Relaxed point defects in TbBi3Se6 (P21/m)

Each is one defect in a periodic cell, named by the atoms that it adds and removes. Nearby atoms may have rearranged, and its site needn't be the most stable one. Unless it was free, the lattice is the bulk crystal's, which may come from another functional.

One interstitial H atom (Bi18HSe36Tb6, charge -1), loosely relaxed in r2SCAN+rVV10:
61
Lattice="-2.7468 0 11.6758 12.0785 0 -0.8237 0 12.2344 0" pbc="T T T"
Tb 2.152 9.201 0.25
Tb 2.153 1.035 0.252
Tb 2.165 5.117 0.272
Se 11.351 0.999 0.379
Se 11.371 5.096 0.421
Se 11.352 9.194 0.375
Se 4.436 3.059 0.522
Se 4.436 7.134 0.52
Se 4.454 11.214 0.53
Bi 6.75 5.102 1.24
Bi 6.735 1.044 1.352
Bi 6.736 9.159 1.35
Se 8.585 3.084 1.642
Se 8.584 7.123 1.647
Se 8.574 11.221 1.562
Se 2.019 3.061 2.543
Se 2.022 7.153 2.542
Se 2.01 11.224 2.53
Bi -0.597 11.223 3.524
Bi -0.573 3.044 3.561
Bi -0.572 7.166 3.556
Se 5.881 5.093 4.14
Se 5.904 0.932 4.31
Se 5.898 9.264 4.305
Bi 2.943 1.041 4.692
Bi 2.934 9.166 4.694
Bi 2.874 5.103 4.755
Se 9.217 3.073 5.347
Se 9.217 7.108 5.348
Se 0.152 1.023 5.401
Se 0.144 5.11 5.418
Se 0.147 9.194 5.4
Se 9.093 11.21 5.452
Bi 6.467 3.05 5.983
Bi 6.464 7.149 5.974
Se 3.439 3.057 6.594
Se 3.437 7.153 6.593
Se 3.275 11.224 6.576
Bi 6.234 11.213 6.692
Bi 9.989 0.987 7.147
Bi 9.986 9.198 7.147
Bi 9.894 5.093 7.271
Se 7.435 1.174 8.244
Se 7.437 9.009 8.245
Se 7.32 5.094 8.275
H 5.646 11.209 8.618
Se 0.806 0.981 9.213
Se 0.757 5.088 9.199
Se 0.805 9.201 9.21
Bi 2.596 3.055 9.561
Bi 2.593 7.131 9.559
Bi 2.691 11.21 9.594
Se 4.931 5.1 10.28
Se 4.882 1.106 10.364
Se -1.986 3.078 10.426
Se -1.982 7.131 10.423
Se 4.881 9.083 10.364
Se -2.039 11.224 10.362
Tb 7.057 11.201 10.384
Tb 7.205 3.068 10.555
Tb 7.204 7.098 10.556
